Relaxed point defects in BeGaPSe (R3m)

Each is one defect in a periodic cell, named by the atoms that it adds and removes. Nearby atoms may have rearranged, and its site needn't be the most stable one. Unless it was free, the lattice is the bulk crystal's, which may come from another functional.

Be in place of one Se atom (Be13Ga12P12Se11, charge -2), loosely relaxed in r2SCAN+rVV10:
48
Lattice="-7.5351 2.1752 -6.1171 -1.8838 -7.6132 -6.1171 -9.4189 1.0876 6.1171" pbc="T T T"
P -9.504 -5.482 -10.134
Ga -9.425 -3.306 -9.362
Se -3.825 -6.534 -6.88
Se -7.574 -0.036 -6.892
Se -13.088 -3.292 -6.808
Se -9.404 -3.285 -6.844
Se -5.706 -3.286 -6.847
Be -15.092 -4.337 -6.388
Be -9.412 -1.092 -6.116
Be -11.231 -4.401 -5.972
Be -7.586 -4.377 -5.991
Be -16.943 -3.233 -6.031
P -15.143 -4.33 -4.159
P -3.773 -4.361 -3.991
P -13.215 -1.097 -3.977
P -9.452 -1.11 -3.965
P -5.671 -1.075 -3.991
P -11.34 2.169 -3.96
P -11.128 -4.492 -3.79
P -7.628 -4.399 -3.777
Ga -13.179 -5.407 -3.286
Ga -5.652 -5.428 -3.176
Ga -11.343 -2.265 -3.243
Ga -15.102 -2.2 -3.246
Ga -7.535 -2.173 -3.18
Ga -3.793 -2.182 -3.212
Ga -13.286 1.11 -3.243
Ga -9.471 1.061 -3.157
Ga -5.692 1.119 -3.245
Ga -9.165 -5.251 -2.012
Se -11.348 -2.147 -0.76
Se -13.197 1.055 -0.76
Se -3.794 -2.183 -0.73
Se -7.516 -2.063 -0.696
Se -9.447 1.076 -0.672
Se -5.67 1.116 -0.729
Be -9.428 -3.264 -0.294
Be -11.256 -6.48 -0.049
Be -13.197 -3.286 -0.026
Be -5.685 -3.276 0.003
Be -15.102 0.016 -0.026
Be -11.357 -0.016 0
Be -3.777 0.014 0.006
Be -7.547 0.093 0.145
P -9.44 -3.364 1.94
P -11.338 -0.021 2.131
P -7.576 0.226 2.322
Ga -9.387 -1.108 2.812

Be in place of one Se atom (Be13Ga12P12Se11, charge -4), loosely relaxed in r2SCAN+rVV10:
48
Lattice="-7.5351 2.1752 -6.1171 -1.8838 -7.6132 -6.1171 -9.4189 1.0876 6.1171" pbc="T T T"
P -9.436 -5.448 -10.154
Ga -9.366 -3.27 -9.392
Se -9.408 -3.291 -6.867
Se -3.809 -6.542 -6.795
Se -13.127 -3.267 -6.831
Se -5.669 -3.271 -6.84
Se -7.571 -0.026 -6.795
Be -15.142 -4.246 -6.196
Be -13.193 -1.097 -6.103
Be -9.402 -1.113 -6.09
Be -11.298 -4.37 -6.037
Be -7.544 -4.363 -6.034
P -15.023 -4.35 -4.046
P -3.761 -4.352 -3.975
P -13.172 -1.084 -3.961
P -5.647 -1.08 -3.973
P -16.93 -1.045 -4.035
P -11.187 -4.438 -3.912
P -7.631 -4.409 -3.888
P -9.422 -1.103 -3.943
P -11.314 2.174 -3.94
Ga -5.631 1.139 -3.278
Ga -13.158 -5.386 -3.192
Ga -5.683 -5.403 -3.193
Ga -11.308 -2.258 -3.197
Ga -15.081 -2.185 -3.249
Ga -7.516 -2.224 -3.192
Ga -3.752 -2.167 -3.205
Ga -13.258 1.117 -3.197
Ga -9.397 1.095 -3.151
Ga -9.401 -5.441 -2.293
Se -5.671 1.1 -0.752
Se -11.31 -2.191 -0.721
Se -3.77 -2.175 -0.708
Se -7.504 -2.131 -0.711
Se -13.197 1.083 -0.721
Se -9.471 1.058 -0.66
Be -9.465 -5.468 -0.194
Be -9.369 -3.379 -0.065
Be -11.259 -6.494 -0.049
Be -13.171 -3.278 -0.002
Be -15.073 0.024 -0.003
Be -11.363 -0.041 0.022
Be -3.779 0.028 0.031
Be -7.553 0.005 0.078
P -11.295 0.004 2.165
P -7.552 0.135 2.203
Ga -9.363 -1.089 2.931

Be in place of one Se atom (Be13Ga12P12Se11, charge +1, atomic moments summing to 0.5 μB), loosely relaxed in r2SCAN+rVV10:
48
Lattice="-7.5351 2.1752 -6.1171 -1.8838 -7.6132 -6.1171 -9.4189 1.0876 6.1171" pbc="T T T"
P -9.273 -5.368 -10.224
Ga -9.423 -3.226 -9.322
Se -3.829 -6.528 -6.873
Se -7.562 -0.074 -6.893
Se -13.163 -3.29 -6.799
Se -9.415 -3.291 -6.844
Se -5.689 -3.289 -6.807
Be -14.965 -4.479 -6.141
Be -3.778 -4.341 -6.096
Be -13.215 -1.105 -6.093
Be -9.453 -1.13 -6.115
Be -5.641 -1.107 -6.1
Be -11.234 -4.387 -6.038
Be -7.583 -4.383 -6.025
Be -16.965 -3.265 -6.048
P -15.066 -4.34 -3.989
P -3.774 -4.341 -3.96
P -16.931 -1.145 -4.04
P -13.186 -1.073 -3.955
P -9.389 -1.088 -3.973
P -5.644 -1.104 -3.963
P -11.283 2.2 -3.965
P -11.187 -4.378 -3.853
P -7.595 -4.388 -3.83
Ga -13.133 -5.429 -3.244
Ga -5.65 -5.42 -3.152
Ga -15.045 -2.177 -3.165
Ga -11.301 -2.164 -3.207
Ga -7.519 -2.184 -3.163
Ga -3.749 -2.167 -3.191
Ga -13.183 1.105 -3.196
Ga -9.39 1.098 -3.246
Ga -5.608 1.054 -3.193
Ga -9.396 -5.385 -2.656
Se -3.791 -2.19 -0.718
Se -11.346 -2.137 -0.733
Se -7.543 -2.134 -0.688
Se -13.178 1.044 -0.725
Se -9.381 1.112 -0.743
Se -5.671 1.097 -0.716
Be -9.478 -3.094 -0.08
Be -0.373 -0.228 -0.021
Be -11.296 0.009 -0.02
Be -3.817 -0.015 0.01
Be -7.534 0.087 0.088
P -11.283 -0.001 2.122
P -7.51 0.133 2.279
Ga -9.375 -1.079 2.845

Be in place of one Se atom (Be13Ga12P12Se11, charge -1, atomic moments summing to 0.5 μB), loosely relaxed in r2SCAN+rVV10:
48
Lattice="-7.5351 2.1752 -6.1171 -1.8838 -7.6132 -6.1171 -9.4189 1.0876 6.1171" pbc="T T T"
P -9.421 -5.493 -10.105
Ga -9.428 -3.3 -9.376
Se -9.42 -3.283 -6.866
Se -7.556 -0.095 -6.917
Se -3.744 -6.576 -6.813
Se -13.195 -3.287 -6.781
Se -5.696 -3.303 -6.841
Be -15.159 -4.428 -6.122
Be -3.778 -4.385 -6.124
Be -9.425 -1.111 -6.124
Be -5.666 -1.109 -6.134
Be -11.28 -4.368 -6.04
Be -7.583 -4.365 -6.014
P -15.043 -4.414 -3.975
P -3.786 -4.366 -3.975
P -13.244 -1.052 -3.974
P -9.442 -1.1 -3.973
P -5.65 -1.086 -3.985
P -11.217 -4.388 -3.861
P -11.32 2.174 -3.942
P -7.603 -4.371 -3.82
Ga -13.137 -5.46 -3.17
Ga -15.085 -2.232 -3.234
Ga -11.369 -2.172 -3.239
Ga -7.525 -2.154 -3.194
Ga -3.774 -2.189 -3.201
Ga -13.264 1.137 -3.199
Ga -9.438 1.071 -3.179
Ga -5.641 1.08 -3.171
Ga -5.666 -5.433 -3.139
Ga -9.416 -5.107 -2.395
Se -11.369 -2.111 -0.762
Se -3.789 -2.187 -0.723
Se -7.522 -2.054 -0.708
Se -13.209 1.057 -0.724
Se -9.434 1.095 -0.692
Se -5.649 1.105 -0.686
Be -9.445 -3.171 -0.369
Be -9.417 -5.349 -0.13
Be -5.696 -3.267 0.007
Be -11.347 0.022 0.007
Be -3.761 -0.005 0.031
Be -16.89 3.147 -0.021
Be -7.541 0.123 0.148
P -9.42 -3.431 1.881
P -11.305 -0.033 2.142
P -7.567 0.226 2.331
Ga -9.369 -1.151 2.774

Be in place of one Se atom (Be13Ga12P12Se11, charge -3, atomic moments summing to 0.5 μB), loosely relaxed in r2SCAN+rVV10:
48
Lattice="-7.5351 2.1752 -6.1171 -1.8838 -7.6132 -6.1171 -9.4189 1.0876 6.1171" pbc="T T T"
P -9.441 -5.446 -10.038
Ga -9.39 -3.254 -9.328
Se -5.676 -3.27 -6.865
Se -3.765 -6.539 -6.787
Se -13.201 -3.278 -6.834
Se -9.437 -3.255 -6.835
Se -7.551 0.02 -6.783
Be -15.239 -4.395 -6.155
Be -3.779 -4.36 -6.113
Be -11.342 -4.347 -6.064
Be -7.543 -4.348 -6.1
Be -9.398 -1.084 -6.086
Be -5.67 -1.082 -6.113
Be -18.71 -4.269 -6.018
P -15.041 -4.372 -4.005
P -7.585 -4.375 -3.977
P -3.766 -4.351 -3.961
P -13.196 -1.086 -3.974
P -5.66 -1.076 -3.961
P -16.965 -1.039 -4
P -11.223 -4.409 -3.942
P -9.422 -1.097 -3.939
P -11.319 2.184 -3.941
Ga -15.104 -2.188 -3.262
Ga -13.154 -5.403 -3.169
Ga -5.685 -5.402 -3.184
Ga -11.321 -2.232 -3.203
Ga -7.526 -2.216 -3.181
Ga -3.769 -2.167 -3.19
Ga -13.249 1.111 -3.2
Ga -5.633 1.118 -3.211
Ga -9.432 1.087 -3.146
Ga -9.325 -5.38 -2.665
Se -11.353 -2.163 -0.725
Se -7.56 -2.17 -0.713
Se -3.78 -2.177 -0.71
Se -13.205 1.048 -0.723
Se -9.466 1.068 -0.675
Se -5.66 1.078 -0.718
Be -9.444 -5.438 -0.507
Be -9.548 -3.371 -0.033
Be -5.689 -3.279 0.001
Be -11.355 -0.025 0.028
Be -3.76 0.025 0.029
Be -7.559 -0.025 0.054
P -11.3 0.003 2.178
P -7.551 0.108 2.176
Ga -9.374 -1.068 2.957

Be in place of one P atom (Be13Ga12P11Se12, charge +1), loosely relaxed in r2SCAN+rVV10:
48
Lattice="-7.5351 2.1752 -6.1171 -1.8838 -7.6132 -6.1171 -9.4189 1.0876 6.1171" pbc="T T T"
Be -9.127 -5.269 -9.959
Ga -9.609 -3.262 -9.297
Se -3.769 -6.514 -6.78
Se -13.213 -3.268 -6.787
Se -5.685 -3.282 -6.809
Se -9.446 -3.244 -6.807
Se -7.526 -0.005 -6.779
Be -7.58 -4.376 -6.091
Be -11.296 -4.314 -6.057
Be -3.782 -4.297 -6.065
Be -13.207 -1.096 -6.063
Be -9.435 -1.071 -6.051
Be -5.612 -1.126 -6.066
Be -15.064 -4.38 -6.044
P -15.14 -4.368 -3.908
P -7.574 -4.371 -3.923
P -11.313 -4.293 -3.903
P -3.845 -4.276 -3.932
P -5.625 -1.195 -3.934
P -17.005 -1.136 -3.906
P -13.191 -1.091 -3.919
P -9.37 -1.026 -3.909
P -11.225 2.19 -3.911
Ga -9.462 -5.462 -3.192
Ga -13.215 -5.408 -3.179
Ga -5.747 0.919 -3.184
Ga -5.684 -5.421 -3.14
Ga -15.099 -2.191 -3.148
Ga -7.539 -2.21 -3.14
Ga -3.727 -2.153 -3.115
Ga -11.288 -2.116 -3.12
Ga -13.124 1.069 -3.119
Ga -9.302 1.157 -3.096
Se -11.301 -2.157 -0.663
Se -7.555 -2.191 -0.67
Se -3.776 -2.179 -0.661
Se -13.17 1.081 -0.664
Se -5.649 1.057 -0.692
Se -9.464 -5.462 -0.626
Se -9.37 1.117 -0.648
Be -11.291 0.008 0.049
Be -9.442 -3.239 0.076
Be -7.501 -0.01 0.062
Be -3.763 -0.02 0.065
P -11.267 0.022 2.201
P -7.488 -0.038 2.217
Ga -9.407 -1.124 2.939
Be -9.446 1.073 5.685

Be in place of one P atom (Be13Ga12P11Se12, charge +3), loosely relaxed in r2SCAN+rVV10:
48
Lattice="-7.5351 2.1752 -6.1171 -1.8838 -7.6132 -6.1171 -9.4189 1.0876 6.1171" pbc="T T T"
Ga -9.473 -3.511 -9.209
Se -3.828 -6.543 -6.772
Se -13.24 -3.282 -6.784
Se -9.455 -3.329 -6.776
Se -7.581 -0.042 -6.771
Se -5.68 -3.28 -6.722
Be -15.055 -4.402 -6.065
Be -11.362 -4.356 -6.065
Be -13.235 -1.115 -6.07
Be -9.494 -1.1 -6.097
Be -7.578 -4.374 -6.04
Be -3.78 -4.354 -6.036
Be -5.662 -1.097 -6.036
Be -16.98 -3.271 -4.449
P -7.565 -4.368 -3.901
P -3.758 -4.422 -3.903
P -15.149 -4.323 -3.881
P -11.372 -4.314 -3.913
P -16.976 -1.164 -3.88
P -13.181 -1.081 -3.926
P -9.406 -1.096 -3.946
P -5.712 -1.046 -3.903
P -11.301 2.192 -3.944
Ga -9.484 -5.477 -3.343
Ga -13.202 -5.489 -3.121
Ga -5.683 -5.441 -3.127
Ga -7.559 -2.201 -3.125
Ga -3.809 -2.197 -3.12
Ga -11.316 -2.145 -3.099
Ga -9.546 1.012 -3.055
Ga -13.169 1.065 -3.098
Ga -5.884 1.159 -3.089
Ga -15.003 -2.13 -3.028
Se -11.333 -2.185 -0.652
Se -7.579 -2.211 -0.666
Se -3.823 -2.206 -0.677
Se -13.211 1.067 -0.651
Se -5.727 1.09 -0.659
Se -9.503 -5.486 -0.625
Se -9.435 1.078 -0.641
Be -3.816 -0.058 0.023
Be -11.338 -0.02 0.041
Be -9.457 -3.222 0.052
Be -7.57 -0.048 0.052
P -7.54 -0.079 2.204
P -11.346 -0.023 2.186
Ga -9.474 -1.071 2.997
Be -9.504 1.039 5.765

Be in place of one P atom (Be13Ga12P11Se12, charge -1), loosely relaxed in r2SCAN+rVV10:
48
Lattice="-7.5351 2.1752 -6.1171 -1.8838 -7.6132 -6.1171 -9.4189 1.0876 6.1171" pbc="T T T"
Be -9.445 -5.449 -9.703
Ga -9.399 -3.352 -9.433
Se -13.174 -3.273 -6.808
Se -9.419 -3.275 -6.835
Se -5.673 -3.275 -6.809
Se -3.752 -6.538 -6.734
Se -7.539 0.018 -6.736
Be -11.272 -4.373 -6.082
Be -7.571 -4.37 -6.067
Be -13.195 -1.091 -6.078
Be -9.455 -1.131 -6.051
Be -15.018 -4.364 -6.035
Be -3.779 -4.319 -6.043
Be -5.63 -1.113 -6.043
P -15.019 -4.371 -3.905
P -11.284 -4.367 -3.911
P -7.515 -4.339 -3.906
P -3.753 -4.331 -3.921
P -13.197 -1.094 -3.931
P -9.465 -1.113 -3.925
P -5.627 -1.084 -3.921
P -16.941 -1.037 -3.902
P -11.353 2.153 -3.927
Ga -9.374 1.119 -3.302
Ga -5.721 1.152 -3.323
Ga -5.618 -5.454 -3.178
Ga -15.081 -2.187 -3.171
Ga -11.321 -2.19 -3.154
Ga -3.792 -2.189 -3.154
Ga -7.534 -2.137 -3.179
Ga -13.21 1.078 -3.153
Ga -13.154 -5.45 -3.135
Ga -9.388 -5.42 -3.138
Se -11.307 -2.173 -0.675
Se -7.539 -2.158 -0.69
Se -3.78 -2.179 -0.681
Se -13.187 1.084 -0.675
Se -9.433 1.083 -0.706
Se -5.667 1.096 -0.721
Se -9.415 -5.436 -0.611
Be -11.285 -6.519 -0.063
Be -7.543 0.041 0.034
Be -9.405 -3.21 0.084
Be -11.282 0.013 0.054
Be -3.826 -0.005 0.064
P -11.31 -0.005 2.214
P -7.541 0.026 2.205
Ga -9.412 -1.057 2.979

Be in place of one P atom (Be13Ga12P11Se12, charge -3), loosely relaxed in r2SCAN+rVV10:
48
Lattice="-7.5351 2.1752 -6.1171 -1.8838 -7.6132 -6.1171 -9.4189 1.0876 6.1171" pbc="T T T"
Be -9.418 -5.436 -12.167
Be -9.473 -5.473 -10.155
Ga -9.359 -3.551 -9.39
Se -3.78 -6.536 -6.812
Se -13.175 -3.267 -6.799
Se -9.415 -3.257 -6.767
Se -5.648 -3.259 -6.803
Se -7.552 -0.004 -6.815
Be -15.07 -4.331 -6.058
Be -13.18 -1.083 -6.064
Be -11.268 -4.363 -6.043
Be -7.548 -4.356 -6.047
Be -3.771 -4.372 -6.033
Be -9.423 -1.12 -6.023
Be -5.673 -1.077 -6.035
P -15.075 -4.359 -3.933
P -11.306 -4.37 -3.902
P -3.692 -4.38 -3.899
P -7.485 -4.318 -3.918
P -16.964 -1.089 -3.933
P -13.183 -1.083 -3.918
P -9.448 -1.066 -3.887
P -5.639 -1.009 -3.901
P -11.299 2.142 -3.887
Ga -5.868 1.28 -3.269
Ga -9.372 -5.413 -3.159
Ga -5.596 -5.45 -3.194
Ga -15.077 -2.18 -3.189
Ga -11.292 -2.189 -3.158
Ga -3.832 -2.212 -3.182
Ga -7.52 -2.117 -3.189
Ga -13.192 1.106 -3.155
Ga -9.243 1.191 -3.223
Ga -13.219 -5.438 -3.142
Se -9.42 -5.438 -0.712
Se -11.306 -2.178 -0.674
Se -7.535 -2.161 -0.678
Se -3.776 -2.179 -0.676
Se -13.191 1.088 -0.672
Se -9.44 1.077 -0.634
Se -5.644 1.091 -0.647
Be -9.404 -3.27 0.059
Be -11.286 0.01 0.09
Be -7.53 0.039 0.075
Be -3.799 0.013 0.094
P -11.335 -0.017 2.223
P -7.554 0.005 2.214
Ga -9.437 -1.116 2.972

Be in place of one P atom (Be13Ga12P11Se12, charge +2, atomic moments summing to 0.6 μB), loosely relaxed in r2SCAN+rVV10:
48
Lattice="-7.5351 2.1752 -6.1171 -1.8838 -7.6132 -6.1171 -9.4189 1.0876 6.1171" pbc="T T T"
Ga -9.521 -3.423 -9.292
Se -3.838 -6.52 -6.781
Se -13.262 -3.298 -6.776
Se -9.465 -3.331 -6.813
Se -5.703 -3.275 -6.749
Se -7.575 -0.013 -6.742
Be -11.362 -4.368 -6.075
Be -7.598 -4.405 -6.065
Be -13.229 -1.124 -6.069
Be -9.484 -1.127 -6.08
Be -15.092 -4.411 -6.038
Be -3.808 -4.33 -6.037
Be -5.656 -1.107 -6.027
Be -17.088 -3.199 -4.446
P -15.329 -4.361 -3.86
P -7.569 -4.416 -3.915
P -3.813 -4.368 -3.906
P -11.423 -4.311 -3.915
P -16.967 -1.077 -3.89
P -13.188 -1.099 -3.921
P -9.392 -1.126 -3.937
P -5.697 -1.084 -3.897
P -11.101 2.109 -3.899
Ga -9.52 -5.471 -3.359
Ga -7.541 -2.254 -3.155
Ga -13.3 -5.461 -3.139
Ga -5.683 -5.507 -3.141
Ga -15.045 -2.152 -3.059
Ga -3.809 -2.184 -3.115
Ga -11.302 -2.143 -3.107
Ga -9.09 1.042 -3.1
Ga -13.056 1.064 -3.099
Ga -6.248 1.08 -3.102
Se -11.345 -2.175 -0.655
Se -7.565 -2.209 -0.674
Se -3.809 -2.215 -0.669
Se -5.71 1.054 -0.652
Se -9.507 -5.459 -0.631
Se -13.196 1.057 -0.645
Se -9.403 1.066 -0.633
Be -11.307 -0.009 0.049
Be -9.452 -3.182 0.054
Be -3.791 -0.066 0.072
Be -7.549 -0.04 0.094
P -7.475 -0.079 2.244
P -11.331 -0.011 2.201
Ga -9.432 -1.024 3.021
Be -9.508 1.079 5.784

Be in place of one P atom (Be13Ga12P11Se12, charge -2, atomic moments summing to 0.6 μB), relaxed in r2SCAN+rVV10:
48
Lattice="-7.5351 2.1752 -6.1171 -1.8838 -7.6132 -6.1171 -9.4189 1.0876 6.1171" pbc="T T T"
Be -9.42 -5.439 -12.215
Be -9.452 -5.455 -10.042
Ga -9.381 -3.456 -9.394
Se -3.77 -6.533 -6.774
Se -13.174 -3.27 -6.8
Se -9.414 -3.266 -6.811
Se -5.658 -3.266 -6.802
Se -7.543 0.002 -6.774
Be -11.267 -4.37 -6.066
Be -7.559 -4.363 -6.057
Be -13.189 -1.088 -6.063
Be -15.045 -4.346 -6.039
Be -3.775 -4.344 -6.03
Be -9.439 -1.127 -6.04
Be -5.65 -1.096 -6.03
P -15.046 -4.368 -3.909
P -11.296 -4.37 -3.909
P -3.722 -4.356 -3.902
P -7.508 -4.333 -3.909
P -16.953 -1.056 -3.906
P -13.188 -1.086 -3.915
P -9.456 -1.091 -3.908
P -5.634 -1.047 -3.902
P -11.322 2.147 -3.908
Ga -9.296 1.158 -3.27
Ga -5.803 1.217 -3.28
Ga -5.611 -5.452 -3.184
Ga -15.078 -2.183 -3.177
Ga -11.304 -2.191 -3.155
Ga -3.809 -2.2 -3.165
Ga -7.529 -2.131 -3.182
Ga -13.198 1.097 -3.152
Ga -13.184 -5.444 -3.135
Ga -9.387 -5.419 -3.138
Se -9.418 -5.438 -0.661
Se -11.305 -2.181 -0.673
Se -7.537 -2.159 -0.68
Se -3.781 -2.181 -0.677
Se -13.193 1.088 -0.672
Se -9.435 1.08 -0.684
Se -5.654 1.096 -0.694
Be -9.403 -3.243 0.081
Be -11.284 0.011 0.063
Be -7.536 0.043 0.05
Be -3.813 0.004 0.076
P -11.323 -0.009 2.211
P -7.547 0.017 2.207
Ga -9.424 -1.076 2.981

Be in place of one Ga atom (Be13Ga11P12Se12, charge -1), relaxed in r2SCAN+rVV10:
48
Lattice="-7.5351 2.1752 -6.1171 -1.8838 -7.6132 -6.1171 -9.4189 1.0876 6.1171" pbc="T T T"
P -9.403 -5.432 -10.065
Ga -9.416 -3.252 -9.28
Se -3.764 -6.531 -6.82
Se -13.174 -3.273 -6.794
Se -9.417 -3.266 -6.81
Se -5.666 -3.276 -6.798
Se -7.533 0.002 -6.822
Be -3.765 -4.356 -6.082
Be -18.796 -4.329 -6.103
Be -15.094 -4.332 -6.099
Be -13.198 -1.096 -6.07
Be -9.408 -1.087 -6.08
Be -5.653 -1.089 -6.082
Be -11.283 -4.368 -6.029
Be -7.548 -4.362 -6.019
P -15.049 -4.364 -3.947
P -11.158 -4.443 -3.891
P -7.662 -4.427 -3.877
P -3.787 -4.361 -3.935
P -16.949 -1.071 -3.946
P -13.188 -1.09 -3.927
P -9.415 -1.093 -3.937
P -5.665 -1.107 -3.934
P -11.3 2.176 -3.935
Ga -13.123 -5.427 -3.196
Ga -5.705 -5.422 -3.17
Ga -15.077 -2.186 -3.17
Ga -11.297 -2.236 -3.198
Ga -7.546 -2.234 -3.17
Ga -3.765 -2.18 -3.171
Ga -13.23 1.118 -3.193
Ga -9.413 1.086 -3.171
Ga -5.639 1.077 -3.165
Be -9.402 -5.431 -3.101
Se -9.412 -5.439 -0.79
Se -11.306 -2.186 -0.703
Se -7.536 -2.165 -0.677
Se -3.769 -2.181 -0.694
Se -13.195 1.083 -0.699
Se -9.419 1.082 -0.701
Se -5.648 1.085 -0.695
Be -9.414 -3.301 0.018
Be -11.309 -0.007 0.023
Be -3.76 0.002 0.038
Be -7.534 0.018 0.089
P -11.304 -0.006 2.169
P -7.536 0.166 2.227
Ga -9.37 -1.045 2.918

Ga in place of one Se atom (Be12Ga13P12Se11, charge +1), loosely relaxed in r2SCAN+rVV10:
48
Lattice="-7.5351 2.1752 -6.1171 -1.8838 -7.6132 -6.1171 -9.4189 1.0876 6.1171" pbc="T T T"
P -9.394 -5.373 -10.072
Ga -9.416 -3.202 -9.262
Se -3.84 -6.484 -6.875
Se -13.135 -3.304 -6.816
Se -9.414 -3.271 -6.795
Se -5.68 -3.284 -6.824
Se -7.561 0.015 -6.785
Be -14.908 -4.531 -6.257
Be -7.548 -4.377 -6.082
Be -3.783 -4.317 -6.082
Be -13.19 -1.115 -6.091
Be -9.452 -1.113 -6.069
Be -5.657 -1.113 -6.082
Be -11.21 -4.409 -6.011
Be -7.986 1.981 -5.967
P -15.149 -4.289 -4.089
P -13.155 -1.158 -3.959
P -11.297 2.168 -3.965
P -7.516 -4.377 -3.91
P -3.76 -4.34 -3.95
P -9.406 -1.086 -3.932
P -5.66 -1.111 -3.95
P -11.179 -4.417 -3.819
P -16.969 -0.978 -3.84
Ga -13.194 -5.391 -3.276
Ga -5.613 -5.45 -3.18
Ga -7.54 -2.195 -3.151
Ga -3.768 -2.169 -3.169
Ga -15.09 -2.139 -3.188
Ga -13.155 1.015 -3.216
Ga -9.418 1.094 -3.172
Ga -5.65 1.065 -3.222
Ga -11.265 -2.207 -3.142
Ga -9.251 -5.624 -3.014
Se -7.539 -2.186 -0.687
Se -3.777 -2.191 -0.704
Se -11.349 -2.122 -0.683
Se -13.182 1.002 -0.743
Se -9.4 1.081 -0.7
Se -5.657 1.087 -0.743
Ga -9.281 -5.108 -0.483
Be -11.302 -0.004 0.016
Be -7.522 -0.005 -0.005
Be -3.813 -0.012 0.01
Be -9.513 -3.016 0.181
P -7.501 -0.065 2.142
P -11.321 0.03 2.158
Ga -9.429 -0.995 2.99

Ga in place of one Se atom (Be12Ga13P12Se11, charge +3), loosely relaxed in r2SCAN+rVV10:
48
Lattice="-7.5351 2.1752 -6.1171 -1.8838 -7.6132 -6.1171 -9.4189 1.0876 6.1171" pbc="T T T"
P -9.389 -5.422 -10.079
Ga -9.478 -3.24 -9.249
Se -3.822 -6.509 -6.856
Se -7.546 -0.059 -6.855
Se -9.409 -3.278 -6.814
Se -5.653 -3.266 -6.81
Se -13.147 -3.248 -6.823
Be -11.26 -4.362 -6.102
Be -7.531 -4.351 -6.094
Be -3.777 -4.338 -6.081
Be -13.165 -1.078 -6.074
Be -9.454 -1.12 -6.109
Be -5.642 -1.104 -6.081
Be -14.634 -4.598 -5.995
Be -7.978 1.918 -6.012
Ga -16.967 -3.267 -5.702
P -3.783 -4.345 -3.953
P -9.404 -1.086 -3.972
P -5.651 -1.107 -3.954
P -11.288 2.182 -3.97
P -15.114 -4.33 -3.943
P -11.321 -4.323 -3.93
P -7.515 -4.341 -3.915
P -16.955 -1.135 -3.941
P -13.168 -1.075 -3.944
Ga -9.424 -5.441 -3.425
Ga -13.157 -5.482 -3.195
Ga -5.641 -5.458 -3.177
Ga -7.543 -2.159 -3.178
Ga -3.777 -2.183 -3.16
Ga -11.278 -2.142 -3.181
Ga -13.144 1.095 -3.182
Ga -9.455 1.06 -3.167
Ga -15.016 -2.145 -3.128
Ga -5.661 1.021 -3.132
Se -11.326 -2.154 -0.717
Se -7.5 -2.152 -0.705
Se -3.772 -2.18 -0.712
Se -13.177 1.053 -0.719
Se -9.407 1.093 -0.711
Se -5.66 1.098 -0.696
Be -11.301 -0.001 -0.012
Be -7.523 0.038 0.018
Be -3.811 -0.018 0.009
Be -9.413 -2.772 0.12
P -11.325 -0.012 2.125
P -7.524 -0.033 2.19
Ga -9.447 -1.041 2.924

Ga in place of one Se atom (Be12Ga13P12Se11, charge -1, atomic moments summing to 1.1 μB), loosely relaxed in r2SCAN+rVV10:
48
Lattice="-7.5351 2.1752 -6.1171 -1.8838 -7.6132 -6.1171 -9.4189 1.0876 6.1171" pbc="T T T"
P -9.43 -5.43 -10.038
Ga -9.407 -3.249 -9.282
Se -3.799 -6.511 -6.818
Se -13.156 -3.279 -6.827
Se -9.415 -3.262 -6.809
Se -5.657 -3.262 -6.834
Se -7.549 0.027 -6.778
Be -14.994 -4.401 -6.124
Be -11.277 -4.366 -6.062
Be -7.528 -4.356 -6.097
Be -3.765 -4.333 -6.088
Be -13.195 -1.102 -6.093
Be -9.417 -1.092 -6.077
Be -5.652 -1.08 -6.09
Be -7.646 2.159 -6.036
P -7.549 -4.381 -3.965
P -15.072 -4.344 -3.978
P -13.165 -1.122 -3.953
P -11.228 -4.406 -3.919
P -3.76 -4.351 -3.947
P -9.413 -1.098 -3.934
P -5.655 -1.098 -3.949
P -16.966 -1.017 -3.883
P -11.306 2.169 -3.945
Ga -13.168 -5.41 -3.191
Ga -5.655 -5.429 -3.189
Ga -15.084 -2.162 -3.203
Ga -11.284 -2.228 -3.165
Ga -7.534 -2.216 -3.174
Ga -3.763 -2.173 -3.173
Ga -13.199 1.061 -3.195
Ga -9.424 1.08 -3.154
Ga -5.647 1.086 -3.199
Ga -9.341 -5.555 -2.966
Se -11.319 -2.151 -0.688
Se -7.541 -2.184 -0.706
Se -3.771 -2.181 -0.7
Se -13.188 1.077 -0.714
Se -9.435 1.074 -0.689
Se -5.653 1.082 -0.723
Ga -9.446 -5.314 -0.564
Be -11.33 -0.009 0.029
Be -7.534 -0.025 -0.006
Be -3.779 0.005 0.027
Be -9.465 -3.174 0.123
P -7.526 -0.023 2.115
P -11.306 0.011 2.179
Ga -9.402 -1.041 2.988

Ga in place of one Se atom (Be12Ga13P12Se11, charge -3), loosely relaxed in r2SCAN+rVV10:
48
Lattice="-7.5351 2.1752 -6.1171 -1.8838 -7.6132 -6.1171 -9.4189 1.0876 6.1171" pbc="T T T"
Be -9.418 -5.435 -12.183
P -9.454 -5.459 -10.062
Ga -9.39 -3.268 -9.347
Se -3.801 -6.553 -6.77
Se -13.142 -3.269 -6.829
Se -9.407 -3.283 -6.845
Se -5.64 -3.256 -6.844
Se -7.578 -0.016 -6.771
Be -11.304 -4.353 -6.089
Be -15.066 -4.314 -6.097
Be -7.511 -4.339 -6.09
Be -13.193 -1.093 -6.1
Be -9.41 -1.114 -6.082
P -15.023 -4.37 -3.961
P -11.26 -4.399 -3.97
P -7.563 -4.368 -3.968
P -3.765 -4.352 -3.964
P -13.174 -1.083 -3.959
P -5.645 -1.086 -3.965
P -16.944 -1.042 -3.963
P -9.432 -1.104 -3.933
P -11.322 2.17 -3.933
Ga -5.674 -5.417 -3.181
Ga -15.074 -2.181 -3.233
Ga -11.313 -2.241 -3.171
Ga -7.524 -2.206 -3.185
Ga -3.76 -2.174 -3.181
Ga -13.242 1.105 -3.168
Ga -5.642 1.113 -3.23
Ga -13.159 -5.417 -3.136
Ga -9.43 1.08 -3.133
Ga -9.401 -5.435 -2.803
Se -11.297 -2.179 -0.698
Se -3.769 -2.176 -0.698
Se -7.514 -2.138 -0.714
Se -13.183 1.091 -0.695
Se -9.462 1.061 -0.67
Se -5.662 1.103 -0.728
Ga -9.437 -5.451 -0.448
Be -13.165 -3.274 0.011
Be -9.389 -3.278 0.018
Be -15.069 0.026 0.01
Be -11.353 -0.032 0.038
Be -7.538 -0.007 0.028
Be -3.784 0.02 0.036
P -7.551 0.052 2.146
P -11.298 0.001 2.19
Ga -9.385 -1.08 2.98
